Computed properties of Fr2Ga2As2O (C2/m)

The starting structure is a guess, made by putting other elements into another crystal's structure, with its cell estimated from like compounds, by learned potentials and a fit to DFT's volumes.

How was it computed?
The geometry is from HSE06 (480 eV cutoff) under symmetry constraints. Values from r2SCAN, the machine-learned potential PET-MAD-S 1.6 and r2SCAN+D3(BJ) follow a separate relaxation.

Computing times, on virtual CPUs of a shared AMD EPYC server
Method | k-points | One run
HSE06 | 6×6×3 | 44 s on 4 CPUs
r2SCAN | 6×6×3 | 72 s on 1 CPU
r2SCAN+D3(BJ) | 6×6×3 | 33 s on 1 CPU
r2SCANh | 4×4×2 | 48 s on 2 CPUs
PET-MAD-S 1.6 | n/a | under 1 s on 1 CPU
One run is the wall time to compute the 7-atom cell from scratch, at fixed geometry with those k-points, plus any analysis of its bands, orbitals and charges, which differs between methods. Semilocal runs correct the energies, forces and stresses of r2SCANh for a coarse k-mesh, and a single run's time leaves them out.

Where are the atoms?
The crystal is monoclinic (C2/m). Its primitive cell in POSCAR format:
Fr2Ga2As2O
1.0
6.1808 -2.0752 -0.0483
6.1808 2.0752 -0.0483
-4.3873 0 7.651
O Ga As Fr
1 2 2 2
Direct
0 0 0
0.166 0.166 0.0491
0.834 0.834 0.9509
0.21 0.21 0.795
0.79 0.79 0.205
0.4359 0.4359 0.6698
0.5641 0.5641 0.3302

What is known of its stability?
At 0 K, HSE06 finds no imaginary vibration at the zone centre.

What does the calculation predict?
Property | Method and value
Band gap (eV) | HSE06 gives 1.54, r2SCAN gives 1.17, r2SCAN+D3(BJ) gives 1.21
Formation energy (eV/atom) | HSE06 gives −0.847, r2SCAN gives −0.937, r2SCAN+D3(BJ) gives −0.949
Volume per atom (Å³) | HSE06 gives 27.91, r2SCAN gives 27.75, PET-MAD-S 1.6 gives 28.06, r2SCAN+D3(BJ) gives 27.11
Bulk modulus (GPa) | PET-MAD-S 1.6 gives 27
Harmonic-mean electron mass (m_e) | r2SCAN gives 0.275, r2SCAN+D3(BJ) gives 0.271
Harmonic-mean hole mass (m_e) | r2SCAN+D3(BJ) gives 1.71
Shear modulus (GPa) | PET-MAD-S 1.6 gives 17

In HSE06 the gap is indirect.